Relaxed structures: P-3m1 Rb2PtC2(10-10) on Cmcm Ta3N5(110)

2 cells of Rb2PtC2(10-10) on 1 of Ta3N5(110), with [1-210] along [1-10]; the film is strained by +2.3% and −1.1% in the plane and −0.9% along its normal. The learned potential PET-MAD placed the film on the substrate, for up to three pairs of terminations. DFT then relaxed up to 6 Å on each side of the interface, with the rest of the substrate held and the rest of the film rigid, and the same atoms of each slab alone.

The strained slab of P-3m1 Rb2PtC2(10-10) alone (20 C, 10 Pt and 20 Rb atoms), relaxed in r2SCAN+rVV10:
50
Lattice="5.4743 0 0 0 10.272 0 0 0 34.56" pbc="T T F"
Rb 4.229 2.658 6.709
Rb 4.219 7.794 6.71
C 1.487 1.248 8.064
C 1.491 2.515 8.075
Pt 1.49 4.449 8.062
C 1.486 6.384 8.064
C 1.482 7.651 8.076
Pt 1.481 9.585 8.062
Rb 4.219 0.469 9.663
Rb 4.224 5.604 9.663
Rb 1.478 2.678 11.137
Rb 1.478 7.815 11.137
C 4.084 0.839 12.687
C 4.245 2.089 12.678
Pt 4.163 4.034 12.683
C 4.084 5.975 12.687
C 4.245 7.225 12.678
Pt 4.163 9.17 12.683
Rb 1.419 0.337 14.207
Rb 1.419 5.473 14.207
Rb 4.179 2.578 15.753
Rb 4.179 7.714 15.753
C 1.347 0.839 17.282
C 1.508 2.089 17.273
Pt 1.425 4.034 17.279
C 1.347 5.975 17.282
C 1.508 7.225 17.273
Pt 1.425 9.17 17.279
Rb 4.156 0.337 18.803
Rb 4.156 5.473 18.803
Rb 1.442 2.578 20.348
Rb 1.442 7.714 20.348
C 4.084 0.839 21.878
C 4.245 2.089 21.869
Pt 4.163 4.034 21.874
C 4.084 5.975 21.878
C 4.245 7.225 21.869
Pt 4.163 9.17 21.874
Rb 1.371 0.239 23.382
Rb 1.371 5.376 23.382
Rb 4.086 2.469 24.852
Rb 4.086 7.604 24.852
C 1.336 0.397 26.408
C 1.342 1.66 26.419
Pt 1.336 3.598 26.434
C 1.336 5.533 26.408
C 1.342 6.796 26.419
Pt 1.336 8.734 26.434
Rb 4.077 0.334 27.809
Rb 4.077 5.47 27.809
